Relaxed structures: Rb2ZnGeSe4

In Rb2ZnGeSe4, every Se atom was replaced by S or Te. Each began in the structure of Rb2ZnGeSe4, and the atoms and the lattice relaxed within its symmetry.

Rb2ZnGeSe4 (I-42m), relaxed in optB86b-vdW (VASP):
{"group": "I-42m", "cell": {"a": 8.186, "c": 6.649}, "sites": [["Ge", "2b", 0, 0, 0.5], ["Rb", "4c", 0, 0.5, 0], ["Se", "8i", 0.1585, 0.1585, 0.7378], ["Zn", "2a", 0, 0, 0]]}

Rb2ZnGeSe4 (I-42m), relaxed in rSCAN (VASP):
{"group": "I-42m", "cell": {"a": 8.281, "c": 6.621}, "sites": [["Ge", "2b", 0, 0, 0.5], ["Rb", "4c", 0, 0.5, 0], ["Se", "8i", 0.1541, 0.1541, 0.7359], ["Zn", "2a", 0, 0, 0]]}

Rb2ZnGeSe4 (I-42m), relaxed in TM (VASP):
{"group": "I-42m", "cell": {"a": 8.138, "c": 6.572}, "sites": [["Ge", "2b", 0, 0, 0.5], ["Rb", "4c", 0, 0.5, 0], ["Se", "8i", 0.1573, 0.1573, 0.7366], ["Zn", "2a", 0, 0, 0]]}

Rb2ZnGeSe4 (I-42m), relaxed in LDA (CP2K):
{"group": "I-42m", "cell": {"a": 8.024, "c": 6.497}, "sites": [["Ge", "2b", 0, 0, 0.5], ["Rb", "4c", 0, 0.5, 0], ["Se", "8i", 0.1586, 0.1586, 0.7372], ["Zn", "2a", 0, 0, 0]]}

Rb2ZnGeS4 (I-42m), relaxed in PBEsol (our DFT code):
{"group": "I-42m", "cell": {"a": 7.855, "c": 6.328}, "sites": [["Ge", "2b", 0, 0, 0.5], ["Rb", "4c", 0, 0.5, 0], ["S", "8i", 0.1519, 0.1519, 0.7345], ["Zn", "2a", 0, 0, 0]]}

Rb2ZnGeS4 (I-42m), relaxed in r2SCAN (our DFT code):
{"group": "I-42m", "cell": {"a": 7.975, "c": 6.365}, "sites": [["Ge", "2b", 0, 0, 0.5], ["Rb", "4c", 0, 0.5, 0], ["S", "8i", 0.1495, 0.1495, 0.7324], ["Zn", "2a", 0, 0, 0]]}

Rb2ZnGeS4 (I-42m), relaxed in optB86b-vdW (VASP):
{"group": "I-42m", "cell": {"a": 7.872, "c": 6.393}, "sites": [["Ge", "2b", 0, 0, 0.5], ["Rb", "4c", 0, 0.5, 0], ["S", "8i", 0.1536, 0.1536, 0.7348], ["Zn", "2a", 0, 0, 0]]}

Rb2ZnGeS4 (I-42m), relaxed in rSCAN (VASP):
{"group": "I-42m", "cell": {"a": 7.961, "c": 6.359}, "sites": [["Ge", "2b", 0, 0, 0.5], ["Rb", "4c", 0, 0.5, 0], ["S", "8i", 0.1498, 0.1498, 0.733], ["Zn", "2a", 0, 0, 0]]}

Rb2ZnGeS4 (I-42m), relaxed in TM (VASP):
{"group": "I-42m", "cell": {"a": 7.835, "c": 6.331}, "sites": [["Ge", "2b", 0, 0, 0.5], ["Rb", "4c", 0, 0.5, 0], ["S", "8i", 0.1527, 0.1527, 0.7331], ["Zn", "2a", 0, 0, 0]]}

Rb2ZnGeS4 (I-42m), relaxed in LDA (CP2K):
{"group": "I-42m", "cell": {"a": 7.711, "c": 6.249}, "sites": [["Ge", "2b", 0, 0, 0.5], ["Rb", "4c", 0, 0.5, 0], ["S", "8i", 0.1537, 0.1537, 0.7341], ["Zn", "2a", 0, 0, 0]]}

Rb2ZnGeTe4 (I-42m), relaxed in optB86b-vdW (VASP):
{"group": "I-42m", "cell": {"a": 8.712, "c": 7.055}, "sites": [["Ge", "2b", 0, 0, 0.5], ["Rb", "4c", 0, 0.5, 0], ["Te", "8i", 0.1642, 0.1642, 0.7427], ["Zn", "2a", 0, 0, 0]]}

Rb2ZnGeTe4 (I-42m), relaxed in rSCAN (VASP):
{"group": "I-42m", "cell": {"a": 8.864, "c": 7.078}, "sites": [["Ge", "2b", 0, 0, 0.5], ["Rb", "4c", 0, 0.5, 0], ["Te", "8i", 0.1586, 0.1586, 0.7407], ["Zn", "2a", 0, 0, 0]]}

Rb2ZnGeTe4 (I-42m), relaxed in TM (VASP):
{"group": "I-42m", "cell": {"a": 8.673, "c": 6.972}, "sites": [["Ge", "2b", 0, 0, 0.5], ["Rb", "4c", 0, 0.5, 0], ["Te", "8i", 0.1624, 0.1624, 0.7418], ["Zn", "2a", 0, 0, 0]]}

Rb2ZnGeS4 (I-42m), held on the lattice of Rb2ZnGeSe4, relaxed in HSE06 (our DFT code):
{"group": "I-42m", "cell": {"a": 8.357, "c": 6.659}, "sites": [["Ge", "2b", 0, 0, 0.5], ["Rb", "4c", 0, 0.5, 0], ["S", "8i", 0.1411, 0.1411, 0.728], ["Zn", "2a", 0, 0, 0]]}

Rb2ZnGeS4 (I-42m), held on the lattice of Rb2ZnGeSe4, relaxed in PBEsol (our DFT code):
{"group": "I-42m", "cell": {"a": 8.159, "c": 6.574}, "sites": [["Ge", "2b", 0, 0, 0.5], ["Rb", "4c", 0, 0.5, 0], ["S", "8i", 0.1449, 0.1449, 0.7322], ["Zn", "2a", 0, 0, 0]]}

Rb2ZnGeS4 (I-42m), held on the lattice of Rb2ZnGeSe4, relaxed in r2SCAN (our DFT code):
{"group": "I-42m", "cell": {"a": 8.294, "c": 6.623}, "sites": [["Ge", "2b", 0, 0, 0.5], ["Rb", "4c", 0, 0.5, 0], ["S", "8i", 0.1426, 0.1426, 0.7299], ["Zn", "2a", 0, 0, 0]]}

Rb2ZnGeS4 (I-42m), held on the lattice of Rb2ZnGeSe4, relaxed in optB86b-vdW (VASP):
{"group": "I-42m", "cell": {"a": 8.185, "c": 6.649}, "sites": [["Ge", "2b", 0, 0, 0.5], ["Rb", "4c", 0, 0.5, 0], ["S", "8i", 0.1466, 0.1466, 0.7322], ["Zn", "2a", 0, 0, 0]]}

Rb2ZnGeS4 (I-42m), held on the lattice of Rb2ZnGeSe4, relaxed in rSCAN (VASP):
{"group": "I-42m", "cell": {"a": 8.281, "c": 6.62}, "sites": [["Ge", "2b", 0, 0, 0.5], ["Rb", "4c", 0, 0.5, 0], ["S", "8i", 0.1428, 0.1428, 0.7303], ["Zn", "2a", 0, 0, 0]]}

Rb2ZnGeS4 (I-42m), held on the lattice of Rb2ZnGeSe4, relaxed in TM (VASP):
{"group": "I-42m", "cell": {"a": 8.139, "c": 6.572}, "sites": [["Ge", "2b", 0, 0, 0.5], ["Rb", "4c", 0, 0.5, 0], ["S", "8i", 0.1459, 0.1459, 0.7307], ["Zn", "2a", 0, 0, 0]]}

Rb2ZnGeS4 (I-42m), held on the lattice of Rb2ZnGeSe4, relaxed in LDA (CP2K):
{"group": "I-42m", "cell": {"a": 8.024, "c": 6.497}, "sites": [["Ge", "2b", 0, 0, 0.5], ["Rb", "4c", 0, 0.5, 0], ["S", "8i", 0.1465, 0.1465, 0.7317], ["Zn", "2a", 0, 0, 0]]}
